Relaxed structures from a DFT study of the Σ3 (22-1)/(001)[1-10] asymmetric tilt grain boundary in bcc W

They can include metastable forms and reference structures, such as a clean host or a free molecule. Learned potentials proposed many of the starting structures, and made any amorphous part.

One form of the boundary (W55), relaxed in r2SCAN:
55
Lattice="4.4816 0 0 -2.2408 6.7224 -0.0039 0 3.2606 29.4245" pbc="T T T"
W 0 0 0
W 2.241 1.495 0.531
W 0 2.988 1.057
W 2.241 4.481 1.589
W 0 5.975 2.115
W 0 0.743 2.645
W 2.241 2.241 3.171
W 0 3.733 3.683
W 2.241 5.218 4.229
W 0 6.727 4.737
W 0 1.471 5.269
W 2.241 2.97 5.842
W 0 4.546 6.277
W 2.241 5.963 6.862
W 0 7.383 7.454
W 0 2.486 7.774
W 0 5.026 9.098
W 2.241 2.767 9.217
W 2.241 7.172 9.284
W 2.241 4.964 10.731
W 0 2.754 10.761
W 0 7.222 10.755
W 2.241 2.747 12.345
W 0 4.984 12.345
W 2.241 7.225 12.351
W 0 2.742 13.923
W 2.241 4.979 13.912
W 0 7.218 13.923
W 2.241 2.748 15.504
W 0 4.987 15.515
W 2.241 7.224 15.504
W 0 2.741 17.076
W 2.241 4.982 17.081
W 0 7.219 17.082
W 2.241 2.744 18.671
W 0 5.002 18.695
W 2.241 7.212 18.665
W 0 2.794 20.142
W 0 7.199 20.209
W 2.241 4.94 20.328
W 2.241 7.48 21.653
W 2.241 2.583 21.973
W 0 4.004 22.564
W 2.241 5.42 23.149
W 0 6.996 23.584
W 2.241 8.495 24.158
W 2.241 3.24 24.689
W 0 4.748 25.197
W 2.241 6.233 25.744
W 0 7.725 26.255
W 2.241 9.223 26.782
W 2.241 3.992 27.311
W 0 5.485 27.838
W 2.241 6.978 28.369
W 0 8.471 28.895
